Relaxed structures from a DFT study of As substituting for Si at the coincidence interface of Si-terminated CoSi2(111) with Ru(0001)

They can include metastable forms and reference structures, such as a clean host or a free molecule. Learned potentials proposed many of the starting structures, and made any amorphous part.

A periodic cell (AsCo35Ru52Si69), relaxed in r2SCAN with the first 34 atoms held:
157
Lattice="9.3964 3.255 0 -7.5171 6.51 0 5.6379 -1.085 23.7908" pbc="T T T"
Ru 3.912 2.855 18.976
Ru 2.38 4.944 18.976
Ru 4.955 5.226 18.976
Ru 8.289 0.727 19.127
Ru 1.214 2.445 19.085
Ru 6.659 3.095 19.085
Ru 12.126 3.571 19.127
Ru 7.745 5.472 19.127
Ru 3.374 7.486 19.085
Ru 5.478 0.576 19.239
Ru -0.377 4.727 19.239
Ru 6.146 7.722 19.239
Ru 9.387 3.257 19.702
Si 7.393 1.989 21.032
Si 11.482 2.164 21.032
Si -1.889 5.427 21.043
Si 9.285 5.617 21.032
Si 3.792 1.95 21.06
Si 1.656 5.5 21.06
Si 5.798 5.575 21.06
Co 3.749 4.342 21.362
Co 9.461 1.158 21.522
Co 7.531 4.242 21.522
Co 11.167 4.371 21.522
Co 5.596 1.034 21.928
Co -0.04 4.396 21.928
Co 5.69 7.596 21.928
Si 1.897 3.27 22.482
Si 5.603 3.274 22.482
Si 9.387 3.257 22.494
Si 3.747 6.482 22.482
Si 7.528 0.05 22.628
Si 13.093 3.25 22.628
Si 7.539 6.47 22.628
Si -1.889 5.428 0.125
Si 3.77 2.186 0.171
Si 1.87 5.403 0.171
Si 5.607 5.44 0.171
Si -0.013 2.173 0.363
Si -5.647 5.432 0.364
Si -0.008 8.681 0.363
Co -3.725 4.331 0.972
Co 3.748 4.341 0.961
Co -0.024 4.386 0.973
Co -1.92 7.564 0.973
Co 1.91 1.113 1.075
Co 7.464 4.364 1.075
Co 1.872 7.549 1.074
Si 5.596 3.233 1.783
Si -1.876 3.281 1.81
Si 1.864 3.295 1.783
Si 9.385 3.256 1.811
Si -3.754 6.486 1.809
Si -0.038 6.511 1.81
Si 3.784 6.494 1.782
Si -3.766 4.343 3.305
Si -0.01 4.346 3.305
Si 3.75 4.343 3.286
Si -1.891 7.596 3.306
Si 1.877 1.092 3.357
Si 7.501 4.35 3.357
Si 1.868 7.59 3.356
Co -1.894 3.268 4.104
Co 1.879 3.268 4.074
Co 5.614 3.26 4.076
Co 9.386 3.257 4.089
Co -3.759 6.512 4.102
Co -0.016 6.503 4.103
Co 3.753 6.498 4.074
Si -0.007 2.178 4.821
Si 7.498 2.17 4.821
Si 3.752 8.673 4.82
Si 3.75 2.175 4.877
Si -1.891 5.427 4.882
Si 1.871 5.422 4.876
Si 5.623 5.426 4.876
Si -1.929 3.268 6.389
Si 1.895 3.259 6.367
Si 5.614 3.281 6.369
Si 9.387 3.258 6.368
Si -3.741 6.544 6.388
Si 0.003 6.474 6.389
Si 3.737 6.49 6.366
Co 7.473 2.139 7.103
Co -0.022 2.217 7.103
Co 3.793 8.67 7.103
Co 3.771 2.209 7.217
Co -1.89 5.428 7.188
Co 1.89 5.388 7.216
Co 5.584 5.429 7.217
Si 1.857 1.093 7.82
Si 7.506 4.327 7.82
Si 1.881 7.601 7.82
Si 5.609 1.115 7.961
Si 0.023 4.343 7.959
Si 5.611 7.567 7.96
Si 3.748 4.341 8.075
Si 7.49 2.104 9.35
Si -0.062 2.221 9.349
Si 3.815 8.703 9.349
Si 3.747 2.195 9.511
As -1.891 5.427 9.459
Si 1.89 5.417 9.509
Si 5.607 5.416 9.511
Co 1.783 1.106 10.045
Co 7.531 4.26 10.046
Co 1.927 7.661 10.045
Co 5.556 0.992 10.478
Co -0.056 4.45 10.475
Co 5.742 7.583 10.476
Co 3.748 4.343 10.627
Si 1.683 3.124 10.933
Si 5.833 3.162 10.932
Si 9.384 3.256 10.947
Si 3.723 6.738 10.931
Si 3.453 0.042 11.019
Si 7.618 6.24 11.017
Si 0.171 6.744 11.018
Ru 1.363 0.954 12.738
Ru 7.872 3.972 12.738
Ru -1.89 5.429 12.72
Ru 2.008 8.1 12.738
Ru 4.135 1.212 12.929
Ru 6.721 1.452 12.882
Ru -0.242 3.213 12.882
Ru 0.846 5.569 12.928
Ru 6.264 6.243 12.928
Ru 4.764 8.36 12.882
Ru 2.542 3.46 13.016
Ru 5.115 3.74 13.016
Ru 3.587 5.827 13.017
Ru 2.736 0.246 14.921
Ru 1.124 2.442 14.941
Ru 6.706 3.016 14.941
Ru 9.386 3.256 14.861
Ru 7.801 5.511 14.922
Ru 0.71 7.265 14.921
Ru 3.418 7.565 14.941
Ru 5.511 0.46 14.958
Ru 3.922 2.707 15.034
Ru -0.492 4.757 14.959
Ru 2.249 5.008 15.034
Ru 5.077 5.306 15.034
Ru 6.23 7.808 14.958
Ru 9.506 1.721 17.044
Ru 2.412 3.372 16.97
Ru 5.257 3.67 16.97
Ru 7.994 3.921 17.042
Ru 10.656 4.13 17.044
Ru 3.576 5.986 16.971
Ru 4.071 1.12 17.056
Ru 6.794 1.429 17.079
Ru -0.299 3.162 17.079
Ru -1.889 5.428 17.14
Ru 0.796 5.674 17.055
Ru 6.376 6.234 17.055
Ru 4.749 8.438 17.08

A slab (AsCo35Ru52Si69), relaxed in r2SCAN with the first 34 atoms held:
157
Lattice="9.3964 3.255 0 -7.5171 6.51 0 0 0 34.78" pbc="T T F"
Ru 3.912 2.855 12.574
Ru 2.38 4.944 12.574
Ru 4.955 5.226 12.574
Ru -1.651 2.217 12.725
Ru 1.214 2.445 12.683
Ru 6.659 3.095 12.683
Ru -4.788 6.826 12.725
Ru 0.772 7.237 12.725
Ru 3.374 7.486 12.683
Ru -3.25 4.467 12.837
Ru -0.377 4.727 12.837
Ru -2.039 7.086 12.837
Ru 9.387 3.257 13.3
Si -0.111 2.362 14.631
Si -5.432 5.419 14.631
Si -1.889 5.427 14.641
Si -0.124 8.499 14.631
Si 3.792 1.951 14.658
Si 1.656 5.5 14.658
Si 5.798 5.575 14.658
Co 3.749 4.342 14.96
Co 1.771 1.116 15.12
Co 7.531 4.242 15.12
Co 1.944 7.668 15.12
Co -3.706 4.341 15.526
Co -0.04 4.396 15.526
Co -1.921 7.544 15.526
Si 1.897 3.27 16.08
Si 5.603 3.274 16.08
Si 9.387 3.257 16.092
Si 3.747 6.482 16.08
Si -1.857 3.215 16.226
Si -3.821 6.505 16.226
Si 0.011 6.56 16.226
Ru 1.298 0.908 6.505
Ru -3.038 2.942 6.517
Ru -0.306 3.17 6.52
Ru 2.449 3.412 6.503
Ru 5.206 3.676 6.503
Ru 7.95 3.931 6.504
Ru -4.63 5.183 6.52
Ru -1.886 5.425 6.522
Ru 0.841 5.671 6.517
Ru 3.6 5.933 6.503
Ru -3.463 7.665 6.517
Ru -0.722 7.922 6.518
Ru 2.006 8.181 6.504
Ru -1.592 2.255 8.539
Ru 1.123 2.482 8.517
Ru 3.912 2.736 8.513
Ru 6.674 2.993 8.517
Ru 9.388 3.256 8.533
Ru 2.28 5.003 8.514
Ru 5.059 5.282 8.514
Ru -4.779 6.754 8.539
Ru 0.709 7.266 8.539
Ru 3.455 7.546 8.518
Ru -3.184 4.534 8.562
Ru -0.466 4.749 8.562
Ru -2.012 6.995 8.561
Ru 2.43 3.394 10.542
Ru 5.231 3.674 10.542
Ru 3.588 5.96 10.542
Ru -3.04 2.961 10.634
Ru 0.824 5.664 10.635
Ru -3.448 7.659 10.634
Ru 1.266 0.893 10.66
Ru -0.296 3.168 10.681
Ru 7.978 3.916 10.661
Ru -4.642 5.178 10.681
Ru -1.888 5.428 10.723
Ru -0.728 7.937 10.682
Ru 2.003 8.217 10.661
Si 3.748 4.342 17.513
Si 1.847 1.097 17.562
Si 7.508 4.318 17.562
Si 1.889 7.611 17.562
Si -3.768 4.337 17.753
Si -0.007 4.346 17.753
Si -1.894 7.598 17.753
Co 1.916 3.242 18.367
Co 5.615 3.304 18.368
Co 9.385 3.257 18.36
Co 3.713 6.478 18.368
Co -1.884 3.209 18.472
Co -3.813 6.53 18.472
Co 0.028 6.54 18.472
Si 0.028 2.156 19.181
Si 3.766 2.192 19.204
Si -5.679 5.4 19.182
Si -1.89 5.426 19.208
Si 1.879 5.397 19.203
Si 5.599 5.431 19.204
Si -0.018 8.72 19.182
Si 1.878 3.25 20.704
Si 5.627 3.267 20.705
Si 9.386 3.256 20.694
Si 3.738 6.505 20.705
Si -1.89 3.253 20.76
Si -3.772 6.51 20.76
Si -0.01 6.513 20.761
Co 0.001 2.164 21.476
Co 3.756 2.175 21.495
Co -5.661 5.416 21.477
Co -1.891 5.424 21.493
Co 1.868 5.414 21.495
Co 5.617 5.43 21.496
Co -0.012 8.693 21.478
Si 1.871 1.078 22.245
Si 7.506 4.345 22.246
Si 1.861 7.591 22.246
Si -3.777 4.342 22.253
Si -0.012 4.331 22.253
Si 3.746 4.338 22.252
Si -1.886 7.597 22.254
Si -0.009 2.166 23.788
Si 3.754 2.166 23.797
Si -5.652 5.42 23.788
Si -1.891 5.422 23.785
Si 1.865 5.417 23.797
Si 5.624 5.426 23.798
Si -0.012 8.681 23.789
Co 1.873 1.08 24.545
Co 7.504 4.341 24.547
Co 1.864 7.587 24.547
Co -3.768 4.341 24.556
Co -0.017 4.336 24.556
Co 3.747 4.335 24.552
Co -1.887 7.586 24.556
Si -1.891 3.247 25.349
Si 1.868 3.246 25.335
Si 5.631 3.25 25.335
Si -3.77 6.507 25.348
Si -0.008 6.503 25.35
Si 3.745 6.506 25.335
Si 1.869 9.759 25.327
Si -3.773 4.335 26.838
Si -0.009 4.332 26.838
Si -1.888 7.594 26.838
Si 1.881 1.075 26.852
Si 3.747 4.335 26.855
Si 7.503 4.348 26.853
Si 1.857 7.581 26.853
Co 5.627 3.233 27.624
Co -1.892 3.259 27.645
Co 1.854 3.257 27.625
Co -3.759 6.5 27.642
Co -0.019 6.496 27.645
Co 3.762 6.512 27.624
Co 1.869 9.759 27.608
Si -0.007 2.147 28.261
Si 3.734 2.178 28.266
Si -5.665 5.424 28.26
Si 1.888 5.424 28.266
Si 5.621 5.399 28.267
Si 0.002 8.686 28.262
As -1.891 5.419 28.524

A slab (AsCo35Ru52Si69), relaxed in r2SCAN with the first 34 atoms held:
157
Lattice="9.3964 3.255 0 -7.5171 6.51 0 0 0 34.78" pbc="T T F"
Ru 3.912 2.855 12.574
Ru 2.38 4.944 12.574
Ru 4.955 5.226 12.574
Ru -1.651 2.217 12.725
Ru 1.214 2.445 12.683
Ru 6.659 3.095 12.683
Ru -4.788 6.826 12.725
Ru 0.772 7.237 12.725
Ru 3.374 7.486 12.683
Ru -3.25 4.467 12.837
Ru -0.377 4.727 12.837
Ru -2.039 7.086 12.837
Ru 9.387 3.257 13.3
Si -0.111 2.362 14.631
Si -5.432 5.419 14.631
Si -1.889 5.427 14.641
Si -0.124 8.499 14.631
Si 3.792 1.951 14.658
Si 1.656 5.5 14.658
Si 5.798 5.575 14.658
Co 3.749 4.342 14.96
Co 1.771 1.116 15.12
Co 7.531 4.242 15.12
Co 1.944 7.668 15.12
Co -3.706 4.341 15.526
Co -0.04 4.396 15.526
Co -1.921 7.544 15.526
Si 1.897 3.27 16.08
Si 5.603 3.274 16.08
Si 9.387 3.257 16.092
Si 3.747 6.482 16.08
Si -1.857 3.215 16.226
Si -3.821 6.505 16.226
Si 0.011 6.56 16.226
As 9.388 3.253 4.779
Ru 1.422 0.996 6.454
Ru -3.043 2.923 6.516
Ru -0.312 3.203 6.517
Ru 2.42 3.398 6.5
Ru 5.235 3.656 6.498
Ru 7.807 3.996 6.452
Ru -4.601 5.173 6.517
Ru -1.888 5.424 6.526
Ru 0.857 5.672 6.516
Ru 3.596 5.965 6.501
Ru -3.475 7.674 6.515
Ru -0.751 7.904 6.516
Ru 2.022 8.026 6.453
Ru -1.59 2.262 8.543
Ru 1.108 2.486 8.515
Ru 3.907 2.74 8.514
Ru 6.677 2.979 8.515
Ru 9.387 3.255 8.538
Ru 2.284 5.003 8.516
Ru 5.058 5.275 8.514
Ru -4.774 6.747 8.543
Ru 0.7 7.265 8.541
Ru 3.466 7.558 8.516
Ru -3.181 4.534 8.561
Ru -0.47 4.752 8.563
Ru -2.013 6.99 8.561
Ru 2.428 3.394 10.539
Ru 5.23 3.671 10.539
Ru 3.589 5.961 10.539
Ru -3.042 2.959 10.633
Ru 0.825 5.665 10.633
Ru -3.449 7.661 10.632
Ru 1.265 0.894 10.656
Ru -0.298 3.17 10.694
Ru 7.977 3.915 10.657
Ru -4.639 5.178 10.696
Ru -1.889 5.427 10.73
Ru -0.729 7.934 10.696
Ru 2.004 8.216 10.656
Si 3.749 4.342 17.514
Si 1.846 1.097 17.561
Si 7.51 4.317 17.561
Si 1.89 7.612 17.561
Si -3.768 4.337 17.753
Si -0.006 4.345 17.753
Si -1.893 7.598 17.753
Co 1.916 3.241 18.369
Co 5.616 3.304 18.369
Co 9.386 3.256 18.363
Co 3.713 6.478 18.369
Co -1.884 3.207 18.47
Co -3.814 6.531 18.471
Co 0.03 6.541 18.471
Si 0.026 2.156 19.186
Si 3.767 2.192 19.206
Si -5.679 5.401 19.187
Si -1.889 5.426 19.206
Si 1.879 5.398 19.206
Si 5.6 5.431 19.207
Si -0.017 8.719 19.187
Si 1.878 3.251 20.705
Si 5.629 3.265 20.705
Si 9.387 3.255 20.696
Si 3.741 6.506 20.705
Si -1.886 3.25 20.756
Si -3.773 6.511 20.756
Si -0.007 6.515 20.757
Co 0.004 2.162 21.485
Co 3.756 2.176 21.5
Co -5.661 5.417 21.486
Co -1.889 5.424 21.486
Co 1.872 5.416 21.499
Co 5.62 5.427 21.5
Co -0.009 8.695 21.485
Si -3.774 4.341 22.242
Si -0.01 4.333 22.242
Si -1.885 7.596 22.242
Si 1.875 1.078 22.253
Si 3.749 4.339 22.258
Si 7.509 4.345 22.255
Si 1.862 7.592 22.254
Si 0.001 2.16 23.794
Si 3.752 2.173 23.798
Si -5.658 5.418 23.795
Si -1.889 5.422 23.775
Si 1.876 5.419 23.799
Si 5.625 5.419 23.799
Si -0.007 8.691 23.795
Co -3.769 4.335 24.54
Co -0.007 4.335 24.538
Co -1.887 7.593 24.539
Co 1.884 1.075 24.567
Co 3.75 4.336 24.567
Co 7.509 4.351 24.569
Co 1.859 7.584 24.568
Si 1.867 3.246 25.335
Si 5.636 3.249 25.334
Si -1.886 3.266 25.328
Si -3.753 6.497 25.326
Si -0.022 6.498 25.326
Si 3.748 6.511 25.335
Si 1.871 9.76 25.32
Si -3.779 4.328 26.829
Si 0.002 4.329 26.827
Si -1.888 7.605 26.829
Si 1.912 1.052 26.871
Si 3.75 4.335 26.863
Si 7.511 4.386 26.873
Si 1.825 7.567 26.871
Co 1.874 3.238 27.622
Co -1.885 3.305 27.605
Co 5.637 3.259 27.623
Co -3.72 6.475 27.602
Co -0.058 6.477 27.603
Co 3.738 6.507 27.622
Co 1.87 9.759 27.594
Si -0.001 2.14 28.231
Si 3.75 2.171 28.247
Si -5.668 5.426 28.23
Si 1.876 5.416 28.246
Si 5.623 5.416 28.249
Si 0.007 8.689 28.23
